Relaxed surfaces of Au7Cu23Tl2 (I4/mmm)

Miller indices refer to the conventional cell with roughly a = 3.7 Å, c = 65.9 Å. A slab's termination, or an adsorbate's site, needn't be the most stable one. Unless it was free, the lattice is the bulk crystal's, which may come from another functional.

A (001) slab (7 Au, 23 Cu and 2 Tl atoms), relaxed in r2SCAN:
32
Lattice="3.7068 0 0 0 3.7068 0 0 0 45.0742" pbc="T T F"
Tl 0 0 7.178
Cu 1.853 0 9.357
Cu 0 1.853 9.357
Au 0 0 11.245
Cu 1.853 1.853 11.201
Cu 1.853 0 13.117
Cu 0 1.853 13.117
Au 0 0 15.005
Cu 1.853 1.853 14.998
Cu 1.853 0 16.885
Cu 0 1.853 16.885
Au 0 0 18.768
Cu 1.853 1.853 18.767
Cu 1.853 0 20.653
Cu 0 1.853 20.653
Au 0 0 22.537
Cu 1.853 1.853 22.537
Cu 1.853 0 24.422
Cu 0 1.853 24.422
Au 0 0 26.306
Cu 1.853 1.853 26.307
Cu 1.853 0 28.19
Cu 0 1.853 28.19
Au 0 0 30.07
Cu 1.853 1.853 30.076
Cu 1.853 0 31.958
Cu 0 1.853 31.958
Au 0 0 33.829
Cu 1.853 1.853 33.873
Cu 1.853 0 35.717
Cu 0 1.853 35.717
Tl 0 0 37.897

A (1 1 10) slab (35 Au, 115 Cu and 10 Tl atoms), relaxed in r2SCAN with the first 58 atoms held:
160
Lattice="5.2422 0 0 0 35.3672 0 0 0 26.414" pbc="T T F"
Au 0 33.041 11.032
Cu 2.621 33.044 11.033
Cu 1.311 22.83 11.191
Cu 3.932 22.83 11.191
Tl 2.621 12.381 11.255
Au 2.621 5.642 11.388
Cu 0 5.681 11.404
Cu 1.311 30.806 11.551
Cu 3.932 30.806 11.551
Au 0 20.596 11.71
Cu 2.621 20.589 11.707
Cu 1.311 3.414 11.91
Cu 3.932 3.414 11.91
Cu 0 28.568 12.069
Au 2.621 28.568 12.069
Cu 1.311 18.356 12.228
Cu 3.932 18.356 12.228
Au 0 1.174 12.428
Cu 2.621 1.181 12.431
Cu 1.311 26.331 12.587
Cu 3.932 26.331 12.587
Cu 0 16.088 12.734
Au 2.621 16.128 12.75
Tl 2.621 9.389 12.883
Cu 1.311 34.307 12.948
Cu 3.932 34.307 12.948
Au 0 24.095 13.107
Cu 2.621 24.093 13.105
Cu 1.311 6.911 13.306
Cu 3.932 6.911 13.306
Cu 1.311 13.888 13.267
Cu 3.932 13.888 13.267
Cu 0 32.073 13.467
Au 2.621 32.07 13.466
Cu 1.311 21.858 13.625
Cu 3.932 21.858 13.625
Tl 0 11.409 13.689
Au 0 4.671 13.823
Cu 2.621 4.71 13.839
Cu 1.311 29.834 13.985
Cu 3.932 29.834 13.985
Cu 0 19.617 14.142
Au 2.621 19.625 14.145
Cu 1.311 2.442 14.345
Cu 3.932 2.442 14.345
Au 0 27.597 14.504
Cu 2.621 27.597 14.504
Cu 1.311 17.384 14.662
Cu 3.932 17.384 14.662
Cu 0 0.21 14.865
Au 2.621 0.202 14.862
Cu 1.311 25.36 15.022
Cu 3.932 25.36 15.022
Cu 2.621 15.117 15.169
Au 0 15.156 15.184
Tl 0 8.418 15.318
Cu 1.311 33.336 15.382
Cu 3.932 33.336 15.382
Au 2.621 30.486 7.238
Cu 0 30.461 7.284
Au 0 3.092 7.593
Cu 2.621 3.064 7.646
Cu 1.233 20.181 7.566
Cu 4.01 20.181 7.566
Au 2.621 17.997 7.815
Cu 1.343 28.27 7.774
Cu 3.9 28.27 7.774
Cu 0 18.043 7.919
Cu 1.278 0.879 8.132
Cu 3.964 0.879 8.132
Tl 2.621 11.219 8.163
Au 0 26.063 8.176
Cu 2.621 26.127 8.265
Cu 1.349 15.836 8.535
Cu 3.893 15.836 8.535
Au 2.621 34.043 8.515
Cu 0 34.11 8.596
Cu 1.374 8.782 8.675
Cu 3.868 8.782 8.675
Tl 0 13.359 8.688
Cu 1.265 23.856 8.784
Cu 3.977 23.856 8.784
Au 0 6.609 8.876
Cu 2.621 6.658 8.984
Cu 1.298 31.856 9.041
Cu 3.945 31.856 9.041
Cu 0 21.66 9.199
Au 2.621 21.667 9.164
Cu 1.323 4.431 9.416
Cu 3.919 4.431 9.416
Au 0 29.575 9.668
Cu 2.621 29.583 9.659
Cu 1.335 19.342 9.836
Cu 3.907 19.342 9.836
Cu 0 2.181 10.019
Au 2.621 2.163 10.032
Cu 1.309 27.315 10.151
Cu 3.933 27.315 10.151
Cu 2.621 17.088 10.328
Au 0 17.096 10.353
Tl 0 10.402 10.522
Cu 1.313 35.275 10.508
Cu 3.93 35.275 10.508
Cu 0 25.085 10.668
Au 2.621 25.074 10.683
Cu 1.284 7.853 10.939
Cu 3.958 7.853 10.939
Cu 1.302 14.824 10.858
Cu 3.941 14.824 10.858
Cu 0 23.11 15.547
Au 2.621 23.119 15.528
Cu 1.335 12.944 15.633
Cu 3.907 12.944 15.633
Cu 1.319 5.978 15.712
Cu 3.923 5.978 15.712
Au 0 31.093 15.883
Cu 2.621 31.08 15.901
Tl 2.621 10.402 16.049
Cu 1.31 20.882 16.061
Cu 3.932 20.882 16.061
Cu 0 3.719 16.244
Au 2.621 3.709 16.219
Cu 1.328 28.836 16.383
Cu 3.915 28.836 16.383
Au 0 18.632 16.542
Cu 2.621 18.615 16.553
Cu 1.287 1.469 16.734
Cu 3.956 1.469 16.734
Cu 0 26.517 17.014
Au 2.621 26.52 17.042
Cu 1.298 16.367 17.158
Cu 3.944 16.367 17.158
Cu 1.268 24.332 17.436
Cu 3.974 24.332 17.436
Au 0 34.526 17.403
Cu 2.621 34.532 17.373
Cu 0 14.138 17.586
Au 2.621 14.187 17.693
Cu 1.355 32.343 17.773
Cu 3.888 32.343 17.773
Tl 2.621 7.458 17.862
Cu 1.247 12.015 17.9
Cu 3.996 12.015 17.9
Cu 1.273 4.975 18.036
Cu 3.969 4.975 18.036
Au 0 22.134 18.039
Cu 2.621 22.068 17.952
Cu 0 30.111 18.296
Tl 0 9.579 18.425
Cu 1.343 19.929 18.439
Cu 3.9 19.929 18.439
Au 2.621 30.154 18.389
Cu 2.621 2.774 18.656
Cu 1.232 27.978 18.659
Cu 4.01 27.978 18.659
Au 0 2.819 18.757
Cu 0 17.742 18.929
Cu 1.389 0.638 19.008
Cu 3.853 0.638 19.008
Au 2.621 17.715 18.978

A (1 1 10) slab (35 Au, 115 Cu and 10 Tl atoms), relaxed in r2SCAN with the first 59 atoms held:
160
Lattice="5.2422 0 0 0 35.3672 0 0 0 26.426" pbc="T T F"
Au 0 22.538 11.045
Cu 2.621 22.531 11.042
Cu 1.311 5.356 11.245
Cu 3.932 5.356 11.245
Cu 0 30.511 11.404
Au 2.621 30.511 11.404
Cu 1.311 20.298 11.563
Cu 3.932 20.298 11.563
Au 0 3.116 11.763
Cu 2.621 3.123 11.766
Cu 1.311 28.274 11.922
Cu 3.932 28.274 11.922
Cu 0 18.031 12.069
Au 2.621 18.07 12.085
Tl 2.621 11.331 12.218
Cu 1.311 0.882 12.282
Cu 3.932 0.882 12.282
Au 0 26.038 12.442
Cu 2.621 26.035 12.44
Cu 1.311 8.853 12.64
Cu 3.932 8.853 12.64
Cu 1.311 15.83 12.602
Cu 3.932 15.83 12.602
Cu 0 34.015 12.802
Au 2.621 34.013 12.801
Tl 0 13.352 13.024
Cu 1.311 23.801 12.96
Cu 3.932 23.801 12.96
Au 0 6.613 13.158
Cu 2.621 6.652 13.173
Cu 1.311 31.777 13.32
Cu 3.932 31.777 13.32
Cu 0 21.56 13.477
Au 2.621 21.567 13.48
Cu 1.311 4.385 13.68
Cu 3.932 4.385 13.68
Au 0 29.54 13.839
Cu 2.621 29.54 13.839
Cu 1.311 19.327 13.997
Cu 3.932 19.327 13.997
Au 2.621 2.145 14.197
Cu 0 2.152 14.2
Cu 1.311 27.302 14.357
Cu 3.932 27.302 14.357
Au 0 17.099 14.519
Cu 2.621 17.06 14.504
Tl 0 10.36 14.653
Cu 1.311 35.278 14.717
Cu 3.932 35.278 14.717
Cu 0 25.064 14.875
Au 2.621 25.067 14.876
Cu 1.311 14.859 15.037
Cu 3.932 14.859 15.037
Cu 1.311 7.882 15.075
Cu 3.932 7.882 15.075
Au 0 33.041 15.236
Cu 2.621 33.044 15.237
Cu 1.311 22.83 15.395
Cu 3.932 22.83 15.395
Cu 0 19.961 7.307
Au 2.621 19.996 7.252
Tl 2.621 13.146 7.531
Cu 1.231 2.713 7.612
Cu 4.011 2.713 7.612
Au 0 27.973 7.613
Cu 2.621 27.949 7.662
Au 2.621 0.535 7.88
Cu 1.348 17.8 7.881
Cu 3.895 17.8 7.881
Cu 0 0.58 7.969
Cu 1.373 10.706 8.03
Cu 3.869 10.706 8.03
Tl 0 15.321 8.028
Cu 1.277 25.755 8.145
Cu 3.965 25.755 8.145
Au 0 8.532 8.245
Cu 2.621 8.579 8.366
Au 2.621 23.552 8.526
Cu 1.346 33.714 8.496
Cu 3.896 33.714 8.496
Cu 0 23.609 8.607
Cu 1.271 6.345 8.839
Cu 3.971 6.345 8.839
Au 0 31.512 8.881
Cu 2.621 31.572 8.962
Cu 1.3 21.363 9.052
Cu 3.942 21.363 9.052
Au 2.621 4.166 9.233
Cu 0 4.175 9.256
Cu 1.323 29.326 9.421
Cu 3.919 29.326 9.421
Au 0 19.088 9.703
Cu 2.621 19.071 9.688
Cu 1.328 1.863 9.888
Cu 3.914 1.863 9.888
Tl 0 12.354 9.87
Au 2.621 27.044 10.042
Cu 0 27.051 10.033
Cu 1.296 16.797 10.185
Cu 3.946 16.797 10.185
Cu 1.286 9.79 10.293
Cu 3.956 9.79 10.293
Au 0 34.982 10.387
Cu 2.621 34.989 10.365
Cu 1.315 24.774 10.518
Cu 3.928 24.774 10.518
Tl 2.621 14.372 10.597
Cu 0 7.597 10.731
Au 2.621 7.568 10.756
Cu 1.308 32.737 10.88
Cu 3.934 32.737 10.88
Tl 2.621 12.323 15.415
Cu 0 5.637 15.587
Au 2.621 5.621 15.563
Cu 1.314 30.817 15.76
Cu 3.929 30.817 15.76
Au 0 20.597 15.896
Cu 2.621 20.581 15.914
Cu 1.302 3.397 16.117
Cu 3.941 3.397 16.117
Cu 0 28.567 16.275
Au 2.621 28.572 16.252
Cu 1.33 18.351 16.393
Cu 3.912 18.351 16.393
Au 0 1.134 16.6
Cu 2.621 1.137 16.606
Cu 1.294 26.325 16.752
Cu 3.948 26.325 16.752
Cu 0 16.076 17.014
Au 2.621 16.056 17.061
Tl 2.621 9.323 17.226
Cu 1.299 34.228 17.224
Cu 3.943 34.228 17.224
Cu 1.232 13.901 17.284
Cu 4.01 13.901 17.284
Cu 1.275 6.834 17.41
Cu 3.968 6.834 17.41
Au 0 24.026 17.406
Cu 2.621 24.023 17.385
Cu 0 31.984 17.679
Tl 0 11.451 17.753
Cu 1.351 21.849 17.791
Cu 3.891 21.849 17.791
Au 2.621 32.041 17.758
Cu 2.621 4.597 18.003
Au 0 4.661 18.103
Cu 1.275 29.842 18.143
Cu 3.968 29.842 18.143
Cu 0 19.639 18.317
Au 2.621 19.675 18.408
Cu 1.343 2.451 18.489
Cu 3.899 2.451 18.489
Cu 1.229 17.512 18.678
Cu 4.013 17.512 18.678
Cu 2.621 27.61 18.671
Au 0 27.653 18.759
Au 2.621 0.233 19.028
Cu 0 0.254 18.983
Cu 1.39 25.478 19.032
Cu 3.852 25.478 19.032

A (118) slab (35 Au, 115 Cu and 10 Tl atoms), relaxed in r2SCAN:
160
Lattice="5.2422 0 0 2.6211 34.482 0 0 0 26.6825" pbc="T T F"
Au 2.621 24.427 7.253
Cu 5.242 24.392 7.323
Cu 1.23 3.637 7.51
Cu 4.013 3.637 7.51
Au 5.242 16.539 7.613
Cu 2.621 16.503 7.685
Cu 4.015 30.113 7.739
Cu 6.47 30.113 7.739
Au 2.621 1.486 7.909
Cu 5.242 1.53 7.998
Cu 3.897 22.288 8
Cu 6.587 22.288 8
Au 2.621 27.98 8.186
Tl 5.242 9.805 8.348
Cu 5.242 28.029 8.284
Cu 1.277 14.424 8.442
Cu 3.966 14.424 8.442
Au 5.242 20.144 8.564
Cu 2.621 20.204 8.644
Cu 3.973 33.832 8.664
Cu 6.511 33.832 8.664
Cu 1.236 7.364 8.782
Cu 4.006 7.364 8.782
Tl 2.621 11.98 8.759
Au 2.621 5.209 9.02
Cu 3.945 25.886 8.955
Cu 6.539 25.886 8.955
Cu 5.242 5.191 9.082
Au 2.621 31.687 9.222
Cu 3.92 18.033 9.297
Cu 6.564 18.033 9.297
Cu 5.242 31.695 9.254
Cu 1.325 2.938 9.827
Cu 3.917 2.938 9.827
Cu 2.621 23.722 9.778
Au 5.242 23.714 9.801
Cu 5.242 15.841 10.142
Cu 3.914 29.443 10.091
Cu 6.571 29.443 10.091
Au 2.621 15.861 10.169
Cu 2.621 0.736 10.449
Au 5.242 0.72 10.475
Cu 3.936 21.523 10.463
Cu 6.549 21.523 10.463
Tl 2.621 9.043 10.624
Cu 1.324 13.614 10.808
Cu 3.918 13.614 10.808
Cu 2.621 27.251 10.778
Au 5.242 27.257 10.806
Cu 1.331 6.495 11.05
Cu 3.912 6.495 11.05
Cu 3.929 33.008 11.128
Cu 6.555 33.008 11.128
Au 2.621 19.365 11.177
Cu 5.242 19.357 11.162
Tl 5.242 11.21 11.314
Cu 2.621 4.34 11.584
Au 5.242 4.324 11.623
Cu 3.924 25.11 11.56
Cu 6.561 25.11 11.56
Cu 2.621 30.863 11.839
Cu 3.945 17.229 11.93
Cu 6.54 17.229 11.93
Au 5.242 30.862 11.856
Cu 1.314 2.117 12.267
Cu 3.928 2.117 12.267
Au 2.621 22.93 12.289
Cu 5.242 22.925 12.297
Cu 2.621 15.002 12.604
Au 5.242 15.029 12.614
Cu 3.926 28.685 12.586
Cu 6.558 28.685 12.586
Tl 5.242 8.209 12.924
Au 5.242 34.401 12.945
Cu 3.932 20.77 12.996
Cu 6.553 20.77 12.996
Cu 2.621 34.4 12.967
Cu 1.304 12.812 13.233
Cu 3.938 12.812 13.233
Au 2.621 26.512 13.341
Cu 5.242 26.512 13.341
Cu 1.317 5.73 13.449
Cu 3.926 5.73 13.449
Cu 2.621 18.624 13.716
Au 5.242 18.624 13.738
Cu 3.932 32.255 13.687
Cu 6.553 32.255 13.687
Tl 2.621 10.333 13.759
Au 2.621 3.514 14.068
Cu 5.242 3.541 14.078
Cu 3.926 24.34 14.097
Cu 6.558 24.34 14.097
Cu 1.307 16.426 14.416
Cu 3.935 16.426 14.416
Au 2.621 30.094 14.394
Cu 5.242 30.1 14.386
Cu 1.323 1.314 14.752
Cu 3.919 1.314 14.752
Cu 2.621 22.162 14.844
Au 5.242 22.163 14.826
Au 2.621 14.219 15.06
Cu 5.242 14.202 15.098
Cu 3.924 27.915 15.123
Cu 6.561 27.915 15.123
Tl 2.621 7.333 15.368
Au 2.621 33.659 15.506
Cu 5.242 33.667 15.52
Cu 1.29 12.047 15.633
Cu 3.952 12.047 15.633
Cu 3.929 20.016 15.555
Cu 6.555 20.016 15.555
Cu 1.297 4.929 15.875
Cu 3.945 4.929 15.875
Cu 2.621 25.774 15.905
Au 5.242 25.768 15.876
Tl 5.242 9.5 16.059
Au 2.621 17.822 16.207
Cu 5.242 17.807 16.234
Cu 3.936 31.502 16.219
Cu 6.549 31.502 16.219
Cu 2.621 2.702 16.541
Au 5.242 2.682 16.513
Cu 3.914 23.581 16.591
Cu 6.571 23.581 16.591
Cu 1.296 15.605 16.855
Cu 3.946 15.605 16.855
Cu 2.621 29.302 16.905
Au 5.242 29.31 16.882
Cu 1.299 0.51 17.386
Cu 3.943 0.51 17.386
Cu 5.242 21.329 17.428
Au 2.621 21.337 17.461
Cu 2.621 13.352 17.601
Au 5.242 13.333 17.662
Cu 3.945 27.139 17.727
Cu 6.539 27.139 17.727
Tl 5.242 6.562 17.924
Cu 1.385 11.179 17.9
Cu 3.858 11.179 17.9
Cu 3.973 19.193 18.018
Cu 6.511 19.193 18.018
Cu 2.621 32.82 18.038
Au 5.242 32.88 18.119
Cu 1.345 4.119 18.24
Cu 3.898 4.119 18.24
Tl 2.621 8.738 18.335
Cu 5.242 24.995 18.398
Au 2.621 25.044 18.497
Cu 2.621 17.013 18.684
Cu 3.897 30.736 18.682
Cu 6.587 30.736 18.682
Au 5.242 17.057 18.774
Cu 4.015 22.912 18.943
Cu 6.47 22.912 18.943
Cu 5.242 2.04 18.997
Au 2.621 2.003 19.07
Cu 1.392 14.906 19.173
Cu 3.851 14.906 19.173
Au 2.621 28.598 19.43
Cu 5.242 28.632 19.359

A (101) slab (21 Au, 69 Cu and 6 Tl atoms), relaxed in r2SCAN with the first 34 atoms held:
96
Lattice="3.7068 0 0 -1.8534 32.9017 0 0 0 25.2594" pbc="T T F"
Tl 0 15.104 10.658
Cu 1.853 19.418 10.901
Cu 0 21.261 11.005
Cu 1.853 23.177 11.113
Cu 0 25.055 11.219
Cu 1.853 26.942 11.325
Cu 0 28.821 11.431
Cu 1.853 30.706 11.538
Cu 0 32.588 11.644
Cu 0 1.57 11.75
Cu 1.853 3.454 11.857
Cu 0 5.333 11.963
Cu 1.853 7.22 12.069
Cu 0 9.099 12.175
Cu 1.853 11.014 12.283
Cu 0 12.857 12.387
Tl 1.853 17.171 12.631
Cu 0 19.313 12.751
Au 1.853 21.199 12.858
Cu 0 23.072 12.963
Au 1.853 24.958 13.07
Cu 0 26.837 13.176
Au 1.853 28.72 13.282
Cu 0 30.601 13.388
Au 1.853 32.484 13.494
Cu 1.853 1.465 13.601
Au 0 3.346 13.707
Cu 1.853 5.229 13.813
Au 0 7.108 13.919
Cu 1.853 8.994 14.026
Au 0 10.867 14.131
Cu 1.853 12.753 14.238
Tl 0 14.895 14.358
Cu 1.853 19.209 14.602
Cu 1.853 19.721 7.388
Cu 0 21.526 7.382
Cu 1.853 23.403 7.459
Cu 0 25.275 7.543
Cu 1.853 27.16 7.655
Cu 0 29.038 7.754
Cu 1.853 30.915 7.876
Cu 0 32.794 7.97
Cu 0 1.773 8.088
Cu 1.853 3.648 8.179
Cu 0 5.528 8.292
Cu 1.853 7.411 8.392
Cu 0 9.276 8.516
Cu 1.853 11.138 8.645
Cu 0 12.932 8.832
Tl 1.853 17.328 8.872
Cu 0 19.522 9.089
Au 1.853 21.453 9.185
Cu 0 23.321 9.252
Au 1.853 25.19 9.351
Cu 0 27.061 9.443
Au 1.853 28.935 9.562
Cu 0 30.813 9.66
Au 1.853 32.694 9.777
Cu 1.853 1.672 9.872
Au 0 3.551 9.988
Cu 1.853 5.425 10.08
Au 0 7.296 10.198
Cu 1.853 9.162 10.311
Au 0 11.027 10.449
Cu 1.853 12.945 10.55
Cu 0 21.119 14.707
Cu 1.853 22.988 14.83
Cu 0 24.857 14.943
Cu 1.853 26.737 15.043
Cu 0 28.617 15.154
Cu 1.853 30.498 15.256
Cu 0 32.379 15.367
Cu 0 1.359 15.469
Cu 1.853 3.239 15.579
Cu 0 5.119 15.682
Cu 1.853 6.995 15.794
Cu 0 8.863 15.894
Cu 1.853 10.721 15.976
Cu 0 12.624 16.018
Cu 0 19.171 16.216
Tl 1.853 17.084 16.444
Au 1.853 21.009 16.58
Cu 0 22.886 16.568
Au 1.853 24.756 16.801
Cu 0 26.642 16.781
Au 1.853 28.513 17.009
Cu 0 30.402 16.993
Cu 1.853 1.26 17.206
Au 1.853 32.275 17.223
Au 0 3.133 17.435
Cu 1.853 5.017 17.42
Cu 1.853 8.777 17.633
Cu 1.853 12.539 17.629
Au 0 6.889 17.653
Au 0 10.66 17.836
Tl 0 14.687 17.9

A (116) slab (35 Au, 115 Cu and 10 Tl atoms), relaxed in r2SCAN with the first 64 atoms held:
160
Lattice="5.2422 0 0 0 33.7775 0 0 0 27.0441" pbc="T T F"
Au 0 20.344 11.195
Cu 2.621 20.303 11.185
Cu 1.311 26.142 11.235
Cu 3.932 26.142 11.235
Cu 1.311 3.975 11.319
Cu 3.932 3.975 11.319
Cu 0 31.947 11.277
Au 2.621 31.947 11.277
Au 0 9.772 11.359
Cu 2.621 9.813 11.369
Cu 1.311 18.202 12.029
Cu 3.932 18.202 12.029
Au 0 24.006 12.071
Cu 2.621 23.998 12.069
Cu 1.311 29.808 12.112
Cu 3.932 29.808 12.112
Cu 0 1.839 12.155
Au 2.621 1.836 12.154
Cu 1.311 7.642 12.197
Cu 3.932 7.642 12.197
Tl 0 13.695 12.298
Tl 2.621 15.811 12.805
Cu 1.311 21.864 12.906
Cu 3.932 21.864 12.906
Au 0 27.67 12.948
Cu 2.621 27.667 12.948
Cu 0 5.508 13.033
Au 2.621 5.5 13.032
Cu 1.311 33.476 12.99
Cu 3.932 33.476 12.99
Cu 1.311 11.304 13.073
Cu 3.932 11.304 13.073
Cu 0 19.693 13.734
Au 2.621 19.734 13.744
Cu 1.311 25.531 13.784
Cu 3.932 25.531 13.784
Au 0 31.337 13.826
Cu 2.621 31.337 13.826
Cu 1.311 3.365 13.868
Cu 3.932 3.365 13.868
Cu 0 9.203 13.918
Au 2.621 9.162 13.908
Cu 1.311 17.592 14.579
Cu 3.932 17.592 14.579
Cu 0 23.388 14.618
Au 2.621 23.396 14.62
Au 0 1.226 14.704
Cu 2.621 1.229 14.704
Cu 1.311 7.032 14.746
Cu 3.932 7.032 14.746
Cu 1.311 29.197 14.661
Cu 3.932 29.197 14.661
Tl 2.621 13.085 14.847
Tl 0 15.201 15.354
Cu 1.311 21.254 15.455
Cu 3.932 21.254 15.455
Cu 0 27.057 15.497
Au 2.621 27.06 15.497
Cu 1.311 32.866 15.54
Cu 3.932 32.866 15.54
Au 0 4.89 15.581
Cu 2.621 4.898 15.583
Cu 1.311 10.694 15.622
Cu 3.932 10.694 15.622
Tl 0 14.81 7.506
Tl 2.621 16.971 7.907
Au 0 28.9 7.879
Cu 2.621 28.873 7.942
Cu 0 6.711 8.026
Au 2.621 6.732 7.965
Cu 1.228 23.023 8.015
Cu 4.014 23.023 8.015
Cu 1.391 0.868 8.095
Cu 3.851 0.868 8.095
Cu 1.25 12.46 8.209
Cu 3.992 12.46 8.209
Au 2.621 20.913 8.562
Au 2.621 10.346 8.723
Cu 0 20.962 8.658
Cu 1.27 26.788 8.722
Cu 3.973 26.788 8.722
Au 0 32.531 8.652
Cu 2.621 32.587 8.728
Cu 1.348 4.622 8.804
Cu 3.894 4.622 8.804
Cu 0 10.408 8.825
Cu 0 24.693 9.438
Au 2.621 24.689 9.414
Au 0 2.52 9.502
Cu 2.621 2.534 9.522
Cu 1.339 18.854 9.525
Cu 3.903 18.854 9.525
Cu 1.325 30.463 9.502
Cu 3.917 30.463 9.502
Cu 1.298 8.287 9.592
Cu 3.944 8.287 9.592
Tl 2.621 14.279 9.886
Tl 0 16.469 10.319
Cu 1.336 22.489 10.392
Cu 3.906 22.489 10.392
Cu 0 28.317 10.417
Au 2.621 28.304 10.432
Cu 1.292 0.322 10.473
Cu 3.951 0.322 10.473
Au 0 6.133 10.517
Cu 2.621 6.152 10.503
Cu 1.333 11.883 10.593
Cu 3.909 11.883 10.593
Au 0 19.161 16.276
Cu 2.621 19.158 16.314
Cu 1.312 24.935 16.341
Cu 3.93 24.935 16.341
Cu 1.311 2.771 16.431
Cu 3.931 2.771 16.431
Au 0 8.531 16.426
Cu 0 30.749 16.404
Au 2.621 30.736 16.375
Cu 2.621 8.548 16.452
Cu 1.345 17.025 17.01
Cu 3.897 17.025 17.01
Au 0 22.772 17.134
Cu 0 0.586 17.235
Au 2.621 0.601 17.219
Cu 2.621 22.748 17.153
Cu 1.292 28.581 17.18
Cu 3.95 28.581 17.18
Cu 1.335 6.399 17.261
Cu 3.907 6.399 17.261
Tl 0 12.462 17.516
Tl 2.621 14.45 17.95
Cu 1.347 10.041 18.057
Cu 3.895 10.041 18.057
Cu 1.292 20.623 18.081
Cu 3.951 20.623 18.081
Cu 2.621 26.374 18.135
Cu 0 4.219 18.227
Au 0 26.386 18.155
Cu 1.327 32.219 18.156
Cu 3.915 32.219 18.156
Au 2.621 4.22 18.258
Cu 0 18.468 18.794
Cu 1.349 24.284 18.85
Cu 3.893 24.284 18.85
Cu 1.269 2.116 18.932
Cu 3.973 2.116 18.932
Au 2.621 18.55 18.911
Cu 2.621 30.094 18.925
Cu 0 7.961 18.977
Au 0 30.152 19.012
Au 2.621 8.016 19.075
Cu 1.243 16.42 19.333
Cu 4 16.42 19.333
Cu 1.23 5.904 19.638
Cu 4.012 5.904 19.638
Cu 0 22.209 19.635
Cu 1.391 28.038 19.56
Cu 3.851 28.038 19.56
Cu 2.621 0.033 19.71
Au 2.621 22.184 19.701
Au 0 0.005 19.773

A (116) slab (35 Au, 115 Cu and 10 Tl atoms), relaxed in r2SCAN:
160
Lattice="5.2422 0 0 0 33.7775 0 0 0 26.6391" pbc="T T F"
Au 2.621 27.16 7.316
Cu 0 27.126 7.395
Cu 2.621 4.844 7.532
Au 0 4.878 7.458
Cu 1.393 21.307 7.453
Cu 3.85 21.307 7.453
Cu 1.227 32.813 7.518
Cu 4.016 32.813 7.518
Tl 0 15.143 7.768
Cu 1.385 10.551 7.887
Cu 3.857 10.551 7.887
Au 0 19.207 8.025
Cu 2.621 19.259 8.129
Au 2.621 30.709 8.068
Cu 1.352 25.065 8.163
Cu 3.89 25.065 8.163
Cu 0 30.763 8.17
Cu 1.271 2.765 8.267
Cu 3.971 2.765 8.267
Au 0 8.43 8.291
Cu 2.621 8.507 8.426
Au 0 22.975 8.841
Au 2.621 0.664 8.936
Cu 2.621 22.976 8.875
Cu 0 0.675 8.968
Cu 1.302 17.183 9.036
Cu 3.94 17.183 9.036
Cu 1.296 28.674 8.961
Cu 3.946 28.674 8.961
Cu 1.329 6.373 9.131
Cu 3.913 6.373 9.131
Tl 0 12.396 9.383
Tl 2.621 14.671 9.817
Cu 1.288 20.806 9.84
Cu 3.954 20.806 9.84
Au 0 26.549 9.908
Cu 2.621 26.562 9.884
Cu 1.329 32.257 9.905
Cu 3.913 32.257 9.905
Cu 0 4.243 10.005
Au 2.621 4.223 10.028
Cu 1.288 9.961 10.23
Cu 3.955 9.961 10.23
Cu 0 18.673 10.659
Au 2.621 18.686 10.69
Cu 1.31 24.409 10.679
Cu 3.932 24.409 10.679
Au 0 30.128 10.743
Cu 2.621 30.118 10.714
Cu 1.311 2.071 10.779
Cu 3.931 2.071 10.779
Cu 0 7.819 10.893
Au 2.621 7.813 10.944
Cu 1.303 16.505 11.49
Cu 3.939 16.505 11.49
Cu 0 22.321 11.508
Au 2.621 22.315 11.522
Cu 1.317 28.029 11.599
Cu 3.925 28.029 11.599
Au 0 33.744 11.61
Cu 2.621 33.745 11.595
Cu 1.303 5.692 11.735
Cu 3.939 5.692 11.735
Tl 2.621 11.818 11.883
Tl 0 14.061 12.228
Cu 1.302 20.192 12.375
Cu 3.94 20.192 12.375
Au 2.621 25.904 12.438
Au 0 3.544 12.538
Cu 0 25.903 12.453
Cu 1.319 31.626 12.452
Cu 3.924 31.626 12.452
Cu 2.621 3.547 12.553
Cu 1.304 9.351 12.661
Cu 3.938 9.351 12.661
Au 0 18.041 13.194
Cu 2.621 18.008 13.179
Cu 1.312 23.797 13.272
Cu 3.931 23.797 13.272
Cu 0 29.506 13.32
Au 2.621 29.506 13.32
Cu 1.312 1.437 13.367
Cu 3.931 1.437 13.367
Au 0 7.194 13.445
Cu 2.621 7.227 13.461
Cu 1.304 15.884 13.978
Cu 3.938 15.884 13.978
Au 0 21.691 14.101
Cu 2.621 21.688 14.086
Cu 1.319 27.386 14.187
Cu 3.924 27.386 14.187
Cu 0 33.109 14.186
Au 2.621 33.109 14.201
Cu 1.302 5.043 14.265
Cu 3.94 5.043 14.265
Tl 0 11.174 14.411
Tl 2.621 13.417 14.756
Cu 1.303 19.543 14.904
Cu 3.939 19.543 14.904
Au 0 25.268 15.029
Cu 2.621 25.267 15.044
Cu 1.317 30.983 15.04
Cu 3.925 30.983 15.04
Cu 0 2.914 15.131
Au 2.621 2.92 15.117
Cu 1.303 8.73 15.149
Cu 3.939 8.73 15.149
Cu 0 17.416 15.746
Au 2.621 17.422 15.695
Au 2.621 6.549 15.949
Cu 1.311 23.164 15.86
Cu 3.931 23.164 15.86
Au 0 28.884 15.897
Cu 2.621 28.894 15.925
Cu 1.31 0.826 15.96
Cu 3.932 0.826 15.96
Cu 0 6.562 15.98
Cu 1.288 15.273 16.409
Cu 3.955 15.273 16.409
Cu 0 20.992 16.634
Au 2.621 21.012 16.611
Cu 1.329 26.756 16.734
Cu 3.913 26.756 16.734
Au 0 32.464 16.731
Cu 1.288 4.429 16.799
Cu 3.954 4.429 16.799
Tl 2.621 10.564 16.822
Cu 2.621 32.45 16.755
Tl 0 12.838 17.256
Cu 1.329 18.861 17.508
Cu 3.913 18.861 17.508
Cu 1.302 8.052 17.603
Cu 3.94 8.052 17.603
Cu 0 24.559 17.672
Au 2.621 24.571 17.703
Cu 1.296 30.339 17.678
Cu 3.946 30.339 17.678
Au 0 2.26 17.798
Cu 2.621 2.259 17.764
Cu 2.621 16.727 18.213
Au 0 16.805 18.348
Cu 1.271 22.47 18.372
Cu 3.971 22.47 18.372
Cu 1.352 0.17 18.476
Cu 3.89 0.17 18.476
Cu 2.621 5.976 18.511
Cu 0 28.25 18.469
Au 0 6.028 18.614
Au 2.621 28.304 18.571
Cu 1.385 14.684 18.752
Cu 3.857 14.684 18.752
Tl 0 10.092 18.872
Cu 2.621 20.391 19.107
Cu 1.227 26.199 19.121
Cu 4.016 26.199 19.121
Cu 1.393 3.928 19.186
Cu 3.85 3.928 19.186
Au 0 20.357 19.181
Cu 0 31.887 19.244
Au 2.621 31.852 19.324
